Relaxed crystal structures

NiGe2O5 (P63/mmc), relaxed in r2SCAN+U:
{"group": "P6_3/mmc", "cell": {"a": 3.262, "c": 18.093}, "sites": [["Ni", "2a", 0, 0, 0], ["Ge", "4f", "1/3", "2/3", 0.1536], ["O", "2c", "1/3", "2/3", 0.25], ["O", "4f", "1/3", "2/3", 0.0548], ["O", "4f", "1/3", "2/3", 0.6528]]}

NiGe2O5 (P-1), relaxed in r2SCAN+U:
{"group": "P-1", "cell": {"a": 7.418, "b": 8.205, "c": 5.861, "alpha": 91.68, "beta": 101.59, "gamma": 106.14}, "sites": [["Ni", "2i", 0.3238, 0.7014, 0.4573], ["Ge", "2i", 0.2998, 0.6958, 0.945], ["Ni", "2i", 0.0959, 0.3888, 0.6317], ["Ge", "2i", 0.1123, 0.9147, 0.166], ["Ge", "2i", 0.2929, 0.0662, 0.7106], ["Ge", "2i", 0.2992, 0.3392, 0.1905], ["O", "2i", 0.1023, 0.1369, 0.1209], ["O", "2i", 0.127, 0.6951, 0.1502], ["O", "2i", 0.2818, 0.4636, 0.9541], ["O", "2i", 0.2863, 0.9347, 0.9472], ["O", "2i", 0.0887, 0.1415, 0.6733], ["O", "2i", 0.1298, 0.6411, 0.6612], ["O", "2i", 0.2924, 0.4448, 0.4414], ["O", "2i", 0.2937, 0.9603, 0.4465], ["O", "2i", 0.5007, 0.2607, 0.2228], ["O", "2i", 0.5039, 0.2374, 0.7748]]}

NiGe2O5 (P21/c), relaxed in r2SCAN+U:
{"group": "P2_1/n", "cell": {"a": 12.649, "b": 4.706, "c": 5.258, "beta": 102.27}, "sites": [["Ge", "4e", 0.2495, 0.2225, -0.0152], ["Ni", "4e", 0.0607, 0.2413, 0.5593], ["Ge", "4e", 0.9231, 0.2747, 0.9253], ["O", "4e", 0.205, 0.5435, 0.1736], ["O", "4e", 0.1051, 0.8741, 0.4106], ["O", "4e", 1.0032, 0.5578, 0.7764], ["O", "4e", 0.8969, 0.9363, 0.0703], ["O", "4e", 0.7947, 0.5903, 0.3249]]}

NiGe2O5 (P1), relaxed in r2SCAN+U:
{"group": "P1", "cell": {"a": 7.386, "b": 8.171, "c": 5.842, "alpha": 91.38, "beta": 100.79, "gamma": 105.75}, "sites": [["Ni", "1a", 0.3254, 0.704, 0.4582], ["Ni", "1a", 0.6754, 0.2963, 0.5442], ["Ni", "1a", 0.1043, 0.386, 0.6345], ["Ni", "1a", 0.1163, 0.919, 0.1721], ["Ge", "1a", 0.2962, 0.699, 0.9529], ["Ge", "1a", 0.6951, 0.301, 0.0492], ["Ge", "1a", 0.9123, 0.615, 0.3662], ["Ge", "1a", 0.902, 0.0895, 0.844], ["Ge", "1a", 0.3006, 0.0574, 0.7099], ["Ge", "1a", 0.7025, 0.9305, 0.3004], ["Ge", "1a", 0.2941, 0.3403, 0.1875], ["Ge", "1a", 0.705, 0.6715, 0.8086], ["O", "1a", 0.0984, 0.1536, 0.1189], ["O", "1a", 0.8917, 0.8647, 0.8753], ["O", "1a", 0.1142, 0.6737, 0.172], ["O", "1a", 0.8705, 0.3078, 0.8459], ["O", "1a", 0.2819, 0.4698, 0.9495], ["O", "1a", 0.7263, 0.5434, 0.0491], ["O", "1a", 0.293, 0.9238, 0.9436], ["O", "1a", 0.7211, 0.0705, 0.07], ["O", "1a", 0.0973, 0.1398, 0.6722], ["O", "1a", 0.8965, 0.8364, 0.3484], ["O", "1a", 0.1096, 0.6346, 0.64], ["O", "1a", 0.8763, 0.3797, 0.3354], ["O", "1a", 0.3026, 0.4468, 0.4461], ["O", "1a", 0.7216, 0.562, 0.5553], ["O", "1a", 0.3141, 0.9541, 0.4597], ["O", "1a", 0.7163, 0.0497, 0.5588], ["O", "1a", 0.505, 0.2683, 0.2259], ["O", "1a", 0.4926, 0.7329, 0.7741], ["O", "1a", 0.5037, 0.2407, 0.7794], ["O", "1a", 0.4956, 0.7578, 0.225]]}

NiGe2O5 (P-1), relaxed in r2SCAN+U:
{"group": "P-1", "cell": {"a": 30.448, "b": 4.766, "c": 5.308, "alpha": 89.58, "beta": 86.07, "gamma": 85.07}, "sites": [["Ge", "1a", 0, 0, 0], ["Ge", "1g", 0, 0.5, 0.5], ["Ge", "2i", 0.0774, 0.9552, 0.6704], ["Ge", "2i", 0.077, 0.4586, 0.1717], ["Ge", "2i", 0.1538, 0.9185, 0.3343], ["Ge", "2i", 0.1546, 0.3976, 0.8492], ["Ni", "2i", 0.2298, 0.8737, 0.9687], ["Ge", "2i", 0.2281, 0.376, 0.4884], ["Ge", "2i", 0.2806, 0.8643, 0.3863], ["Ni", "2i", 0.2802, 0.3538, 0.8989], ["Ge", "2i", 0.353, 0.8201, 0.0181], ["Ni", "2i", 0.3504, 0.3269, 0.5027], ["Ni", "2i", 0.4038, 0.7959, 0.4304], ["Ge", "2i", 0.4017, 0.2978, 0.914], ["Ni", "2i", 0.4737, 0.7637, 0.0354], ["Ge", "2i", 0.4755, 0.2612, 0.5521], ["O", "2i", 0.0221, 0.3143, 0.1992], ["O", "2i", 0.0224, 0.1614, 0.6992], ["O", "2i", 0.0549, 0.6455, 0.472], ["O", "2i", 0.0552, 0.7947, 0.9733], ["O", "2i", 0.0984, 0.2768, 0.8679], ["O", "2i", 0.0986, 0.1206, 0.3695], ["O", "2i", 0.1331, 0.6025, 0.1443], ["O", "2i", 0.1332, 0.752, 0.6404], ["O", "2i", 0.1752, 0.2232, 0.5334], ["O", "2i", 0.1733, 0.0809, 0.0398], ["O", "2i", 0.2121, 0.5224, 0.8138], ["O", "2i", 0.2142, 0.7151, 0.3289], ["O", "2i", 0.2549, 0.1733, 0.2116], ["O", "2i", 0.2576, 0.0592, 0.6666], ["O", "2i", 0.2872, 0.5214, 0.5337], ["O", "2i", 0.2957, 0.7087, 0.0551], ["O", "2i", 0.343, 0.1619, 0.8655], ["O", "2i", 0.3377, 0.9662, 0.3524], ["O", "2i", 0.3785, 0.502, 0.1954], ["O", "2i", 0.3759, 0.6166, 0.7367], ["O", "2i", 0.4181, 0.154, 0.5811], ["O", "2i", 0.4116, 0.9564, 0.0663], ["O", "2i", 0.4591, 0.4066, 0.8846], ["O", "2i", 0.4659, 0.6023, 0.3983], ["O", "2i", 0.4989, 0.0572, 0.271]]}

NiGe2O5 (Pmn21), relaxed in r2SCAN+U:
{"group": "Pmn2_1", "cell": {"a": 2.88, "b": 59.2, "c": 4.362}, "sites": [["Ge", "2a", 0.5, 0.0187, 0.5057], ["Ge", "2a", 0, 0.0561, 0.0057], ["Ge", "2a", 0.5, 0.0935, 0.5057], ["Ge", "2a", 0, 0.1309, 0.0057], ["Ge", "2a", 0.5, 0.1683, 0.5058], ["Ge", "2a", 0, 0.2058, 0.0055], ["Ge", "2a", 0.5, 0.2432, 0.5062], ["Ge", "2a", 0, 0.2807, 0.0046], ["Ge", "2a", 0.5, 0.3183, 0.5086], ["Ge", "2a", 0, 0.356, 0], ["Ni", "2a", 0, 0.3899, 0.6256], ["Ni", "2a", 0.5, 0.4112, 0.1301], ["Ni", "2a", 0, 0.4382, 0.6277], ["Ni", "2a", 0.5, 0.4622, 0.127], ["Ni", "2a", 0, 0.4878, 0.6269], ["O", "2a", 0, 0.0044, 0.3083], ["O", "2a", 0, 0.033, 0.7031], ["O", "2a", 0.5, 0.0418, 0.2031], ["O", "2a", 0.5, 0.0704, 0.8083], ["O", "2a", 0, 0.0792, 0.3083], ["O", "2a", 0, 0.1078, 0.7032], ["O", "2a", 0.5, 0.1166, 0.2033], ["O", "2a", 0.5, 0.1452, 0.8081], ["O", "2a", 0, 0.1541, 0.308], ["O", "2a", 0, 0.1826, 0.7037], ["O", "2a", 0.5, 0.1915, 0.2039], ["O", "2a", 0.5, 0.2199, 0.807], ["O", "2a", 0, 0.229, 0.3065], ["O", "2a", 0, 0.2572, 0.7061], ["O", "2a", 0.5, 0.2667, 0.2072], ["O", "2a", 0.5, 0.2944, 0.8013], ["O", "2a", 0, 0.3047, 0.2991], ["O", "2a", 0, 0.3311, 0.7183], ["O", "2a", 0.5, 0.3434, 0.2191], ["O", "2a", 0.5, 0.367, 0.7504], ["O", "2a", 0, 0.3865, 0.1691], ["O", "2a", 0.5, 0.4137, 0.6271], ["O", "2a", 0, 0.4369, 0.1261], ["O", "2a", 0.5, 0.4629, 0.6268], ["O", "2a", 0, 0.4873, 0.1269]]}

NiGe2O5 (P-1), relaxed in r2SCAN+U:
{"group": "P-1", "cell": {"a": 7.393, "b": 10.132, "c": 10.043, "alpha": 108.76, "beta": 83.6, "gamma": 110}, "sites": [["Ge", "2i", 0.3192, 0.3312, 0.6257], ["Ge", "2i", 0.3194, 0.8305, 0.1267], ["Ni", "2i", 0.1093, 0.2685, 0.8773], ["Ni", "2i", 0.1146, 0.2898, 0.3727], ["Ni", "2i", 0.3052, 0.5775, 0.8745], ["Ni", "2i", 0.299, 0.0755, 0.376], ["Ge", "2i", 0.0967, 0.7643, 0.3787], ["Ge", "2i", 0.1022, 0.7838, 0.8716], ["Ge", "2i", 0.2945, 0.1338, 0.0743], ["Ge", "2i", 0.2996, 0.6357, 0.5711], ["Ge", "2i", 0.2926, 0.0125, 0.6797], ["Ge", "2i", 0.2926, 0.5113, 0.1745], ["O", "2i", 0.1042, 0.8921, 0.7535], ["O", "2i", 0.0939, 0.3867, 0.2347], ["O", "2i", 0.1124, 0.1852, 0.5118], ["O", "2i", 0.1271, 0.6893, 0.9979], ["O", "2i", 0.2926, 0.4546, 0.9951], ["O", "2i", 0.277, 0.9386, 0.4953], ["O", "2i", 0.2847, 0.7037, 0.7559], ["O", "2i", 0.3029, 0.1969, 0.254], ["O", "2i", 0.0942, 0.1551, 0.0127], ["O", "2i", 0.1079, 0.6541, 0.4933], ["O", "2i", 0.1167, 0.3799, 0.7396], ["O", "2i", 0.1262, 0.8787, 0.2547], ["O", "2i", 0.2956, 0.195, 0.7319], ["O", "2i", 0.2783, 0.6946, 0.2404], ["O", "2i", 0.3013, 0.4546, 0.5185], ["O", "2i", 0.2893, 0.9462, 0.0092], ["O", "2i", 0.505, 0.0148, 0.7484], ["O", "2i", 0.5014, 0.5162, 0.2505], ["O", "2i", 0.5003, 0.2344, 0.9947], ["O", "2i", 0.5089, 0.7408, 0.5001]]}

NiGe2O5 (P-1), relaxed in r2SCAN+U:
{"group": "P-1", "cell": {"a": 5.452, "b": 5.093, "c": 6.738, "alpha": 97.46, "beta": 105.49, "gamma": 112.36}, "sites": [["Ni", "2i", 0.2437, 0.8684, 0.2767], ["Ge", "1e", 0.5, 0.5, 0], ["Ge", "1h", 0.5, 0.5, 0.5], ["Ge", "2i", 0.8203, 0.1908, 0.2323], ["O", "2i", 0.4566, 0.6249, 0.252], ["O", "2i", 0.1375, 0.1867, 0.3771], ["O", "2i", 0.6916, 0.9057, 0.9989], ["O", "2i", 0.8588, 0.5152, 0.1521], ["O", "2i", 0.646, 0.2178, 0.4213]]}

MgGe2O5 (P-1), no spin, relaxed in r2SCAN+U:
{"group": "P-1", "cell": {"a": 7.396, "b": 10.185, "c": 10.064, "alpha": 108.8, "beta": 83.54, "gamma": 110.13}, "sites": [["Ge", "2i", 0.3197, 0.3312, 0.6257], ["Ge", "2i", 0.3195, 0.8305, 0.1273], ["Mg", "2i", 0.1125, 0.2681, 0.8787], ["Mg", "2i", 0.1219, 0.2941, 0.3717], ["Mg", "2i", 0.3053, 0.5773, 0.8738], ["Mg", "2i", 0.2953, 0.0748, 0.3765], ["Ge", "2i", 0.0942, 0.764, 0.3789], ["Ge", "2i", 0.1045, 0.7847, 0.8718], ["Ge", "2i", 0.293, 0.1318, 0.0727], ["Ge", "2i", 0.2993, 0.6366, 0.5706], ["Ge", "2i", 0.2928, 0.0118, 0.6799], ["Ge", "2i", 0.2896, 0.5125, 0.1757], ["O", "2i", 0.1051, 0.8899, 0.752], ["O", "2i", 0.0934, 0.3862, 0.2353], ["O", "2i", 0.1135, 0.1866, 0.5107], ["O", "2i", 0.1281, 0.6911, 0.9981], ["O", "2i", 0.2857, 0.4577, 0.9976], ["O", "2i", 0.2739, 0.939, 0.4961], ["O", "2i", 0.2845, 0.7026, 0.755], ["O", "2i", 0.2974, 0.1912, 0.2512], ["O", "2i", 0.094, 0.1551, 0.0124], ["O", "2i", 0.1077, 0.6554, 0.4943], ["O", "2i", 0.1186, 0.3801, 0.7391], ["O", "2i", 0.1251, 0.8767, 0.254], ["O", "2i", 0.2927, 0.1926, 0.731], ["O", "2i", 0.2773, 0.6952, 0.2417], ["O", "2i", 0.3016, 0.4566, 0.5196], ["O", "2i", 0.2901, 0.9456, 0.008], ["O", "2i", 0.5059, 0.0154, 0.7472], ["O", "2i", 0.4999, 0.5173, 0.2497], ["O", "2i", 0.4989, 0.2331, 0.9944], ["O", "2i", 0.5101, 0.7409, 0.501]]}

MgGe2O5 (P-1), no spin, relaxed in r2SCAN+U:
{"group": "P-1", "cell": {"a": 5.492, "b": 5.081, "c": 6.728, "alpha": 97.63, "beta": 105.88, "gamma": 111.56}, "sites": [["Mg", "2i", 0.2321, 0.8627, 0.2604], ["Ge", "1e", 0.5, 0.5, 0], ["Ge", "1h", 0.5, 0.5, 0.5], ["Ge", "2i", 0.822, 0.1915, 0.2407], ["O", "2i", 0.4544, 0.6217, 0.2505], ["O", "2i", 0.141, 0.1877, 0.3781], ["O", "2i", 0.6964, 0.9079, 1.0045], ["O", "2i", 0.8559, 0.5086, 0.1507], ["O", "2i", 0.6442, 0.2154, 0.4225]]}

NiGe2O5 (P-1), relaxed in HSE06:
{"group": "P-1", "cell": {"a": 7.393, "b": 10.142, "c": 10.034, "alpha": 108.73, "beta": 83.59, "gamma": 110.04}, "sites": [["Ge", "2i", 0.3185, 0.331, 0.6257], ["Ge", "2i", 0.3188, 0.8304, 0.1266], ["Ni", "2i", 0.1086, 0.2686, 0.8774], ["Ni", "2i", 0.1148, 0.2896, 0.3727], ["Ni", "2i", 0.3053, 0.5779, 0.8747], ["Ni", "2i", 0.2996, 0.075, 0.3758], ["Ge", "2i", 0.0962, 0.7644, 0.3787], ["Ge", "2i", 0.1016, 0.7832, 0.8715], ["Ge", "2i", 0.2939, 0.1332, 0.0742], ["Ge", "2i", 0.2996, 0.6355, 0.5711], ["Ge", "2i", 0.2923, 0.0126, 0.6796], ["Ge", "2i", 0.2927, 0.5118, 0.1745], ["O", "2i", 0.1059, 0.8914, 0.7534], ["O", "2i", 0.0954, 0.386, 0.2342], ["O", "2i", 0.1125, 0.1862, 0.5119], ["O", "2i", 0.1273, 0.6897, 0.9978], ["O", "2i", 0.2908, 0.4552, 0.9953], ["O", "2i", 0.2753, 0.9387, 0.4955], ["O", "2i", 0.2828, 0.7024, 0.7556], ["O", "2i", 0.3009, 0.195, 0.2538], ["O", "2i", 0.0949, 0.1561, 0.0133], ["O", "2i", 0.1094, 0.6555, 0.4935], ["O", "2i", 0.1166, 0.3789, 0.7395], ["O", "2i", 0.1268, 0.8784, 0.2548], ["O", "2i", 0.2936, 0.1941, 0.7311], ["O", "2i", 0.2769, 0.694, 0.2397], ["O", "2i", 0.2999, 0.4547, 0.5193], ["O", "2i", 0.2875, 0.9459, 0.0098], ["O", "2i", 0.5057, 0.0164, 0.7478], ["O", "2i", 0.5022, 0.5178, 0.2498], ["O", "2i", 0.501, 0.233, 0.9955], ["O", "2i", 0.5098, 0.7398, 0.5008]]}

NiGe2O5 (P-1), relaxed in HSE06:
{"group": "P-1", "cell": {"a": 5.435, "b": 5.107, "c": 6.77, "alpha": 98.31, "beta": 105.59, "gamma": 111.74}, "sites": [["Ni", "2i", 0.2419, 0.8637, 0.2821], ["Ge", "1e", 0.5, 0.5, 0], ["Ge", "1h", 0.5, 0.5, 0.5], ["Ge", "2i", 0.8188, 0.1899, 0.2322], ["O", "2i", 0.4517, 0.619, 0.2523], ["O", "2i", 0.138, 0.1881, 0.3774], ["O", "2i", 0.6882, 0.8995, 1.0033], ["O", "2i", 0.8579, 0.5118, 0.1542], ["O", "2i", 0.6426, 0.2147, 0.4191]]}

NiGe2O5 (Cm), relaxed in r2SCAN+U:
{"group": "Cm", "cell": {"a": 4.864, "b": 14.413, "c": 4.965, "beta": 104.52}, "sites": [["Ni", "4b", 0, 0.1887, 0], ["Ge", "2a", 0.1369, 0, 0.3772], ["Ge", "2a", 0.615, 0, 0.8644], ["Ge", "4b", 0.4985, 0.1934, 0.501], ["O", "2a", 0.2407, 0, 0.7448], ["O", "2a", 0.7722, 0, 0.2223], ["O", "4b", 0.224, 0.3966, 0.7336], ["O", "4b", 0.2474, 0.2834, 0.272], ["O", "4b", 0.2492, 0.2174, 0.73], ["O", "4b", 0.274, 0.1028, 0.2686]]}
